Relaxed structures: WPd8

Films of WPd8 with (110) faces were cut to different thicknesses. Each has the bulk's composition, and bare surfaces. Indices refer to the conventional cell of the ordered crystal (I4/mmm). On the cubic axes of the simpler crystal in which Pd and W aren't told apart, (110) is of the type {100}. The in-plane lattice was held at the bulk's, and all atoms relaxed.

The (110) surface of WPd8 (I4/mmm), 5.8 Å film, relaxed in r2SCAN (VASP):
9
Lattice="6.1711 -0.0047 0 -1.2452 3.7219 0 0 0 16.8152" pbc="T T F"
Pd 0 0 6.503
Pd 3.735 1.25 6.548
Pd 1.191 2.468 6.548
Pd 1.791 0.599 8.408
W -0.623 1.861 8.408
Pd 3.135 3.118 8.408
Pd 0 0 10.312
Pd 3.735 1.25 10.267
Pd 1.191 2.468 10.267

The (110) surface of WPd8 (I4/mmm), 5.8 Å film, relaxed in PBEsol (Quantum ESPRESSO):
9
Lattice="6.1264 -0.0005 0 -1.2337 3.6874 0 0 0 16.8152" pbc="T T F"
Pd 0 0 6.518
Pd 3.703 1.239 6.555
Pd 1.19 2.448 6.555
Pd 1.787 0.598 8.408
W -0.617 1.844 8.408
Pd 3.106 3.089 8.408
Pd 0 0 10.297
Pd 3.703 1.239 10.261
Pd 1.19 2.448 10.261

The (110) surface of WPd8 (I4/mmm), 11.6 Å film, relaxed in r2SCAN (VASP):
18
Lattice="6.1711 -0.0047 0 -1.2452 3.7219 0 0 0 22.6234" pbc="T T F"
Pd 0 0 6.483
Pd 3.731 1.248 6.528
Pd 1.194 2.469 6.528
Pd 1.798 0.602 8.39
W -0.623 1.861 8.362
Pd 3.128 3.116 8.39
Pd 0 0 10.272
Pd 3.735 1.25 10.306
Pd 1.19 2.468 10.306
Pd 1.813 0.607 12.318
Pd 3.113 3.111 12.318
Pd -0.623 1.861 12.351
Pd 3.75 1.255 14.234
Pd 1.176 2.463 14.234
W 0 0 14.261
Pd 1.817 0.608 16.095
Pd -0.623 1.861 16.14
Pd 3.109 3.109 16.095

The (110) surface of WPd8 (I4/mmm), 11.6 Å film, relaxed in PBEsol (Quantum ESPRESSO):
18
Lattice="6.1264 -0.0005 0 -1.2337 3.6874 0 0 0 22.6234" pbc="T T F"
Pd 0 0 6.516
Pd 3.698 1.237 6.554
Pd 1.194 2.45 6.554
Pd 1.792 0.6 8.411
W -0.617 1.844 8.378
Pd 3.1 3.087 8.411
Pd 0 0 10.284
Pd 3.705 1.24 10.318
Pd 1.188 2.447 10.318
Pd 1.805 0.604 12.306
Pd -0.617 1.844 12.34
Pd 3.088 3.083 12.306
W 0 0 14.245
Pd 3.717 1.244 14.213
Pd 1.175 2.443 14.213
Pd 1.811 0.606 16.069
Pd -0.617 1.844 16.107
Pd 3.082 3.081 16.069

The (110) surface of WPd8 (I4/mmm), 17.4 Å film, relaxed in r2SCAN (VASP):
27
Lattice="6.1711 -0.0047 0 -1.2452 3.7219 0 0 0 28.4315" pbc="T T F"
Pd 0 0 6.456
Pd 3.731 1.248 6.501
Pd 1.195 2.469 6.501
W -0.623 1.861 8.329
Pd 1.798 0.602 8.363
Pd 3.128 3.116 8.363
Pd 0 0 10.246
Pd 3.733 1.249 10.282
Pd 1.193 2.468 10.282
Pd 1.813 0.607 12.297
Pd -0.623 1.861 12.322
Pd 3.113 3.111 12.297
W 0 0 14.216
Pd 3.751 1.255 14.216
Pd 1.175 2.462 14.216
Pd 1.813 0.607 16.135
Pd -0.623 1.861 16.109
Pd 3.113 3.111 16.135
Pd 3.733 1.249 18.15
Pd 1.193 2.468 18.15
Pd 0 0 18.185
Pd 1.798 0.602 20.069
W -0.623 1.861 20.102
Pd 3.128 3.116 20.069
Pd 3.731 1.248 21.931
Pd 1.195 2.469 21.931
Pd 0 0 21.976

The (110) surface of WPd8 (I4/mmm), 17.4 Å film, relaxed in PBEsol (Quantum ESPRESSO):
27
Lattice="6.1264 -0.0005 0 -1.2337 3.6874 0 0 0 28.4315" pbc="T T F"
Pd 0 0 6.514
Pd 3.698 1.237 6.552
Pd 1.195 2.45 6.552
Pd 1.792 0.6 8.408
W -0.617 1.844 8.371
Pd 3.1 3.087 8.408
Pd 0 0 10.281
Pd 3.702 1.239 10.317
Pd 1.191 2.448 10.317
Pd 1.806 0.604 12.307
Pd -0.617 1.844 12.331
Pd 3.087 3.083 12.307
W 0 0 14.216
Pd 3.72 1.245 14.216
Pd 1.172 2.442 14.216
Pd 1.806 0.604 16.125
Pd -0.617 1.844 16.1
Pd 3.087 3.083 16.125
Pd 3.702 1.239 18.115
Pd 1.191 2.448 18.115
Pd 0 0 18.151
Pd 1.792 0.6 20.023
Pd 3.1 3.087 20.023
W -0.617 1.844 20.06
Pd 0 0 21.917
Pd 3.698 1.237 21.88
Pd 1.195 2.45 21.88
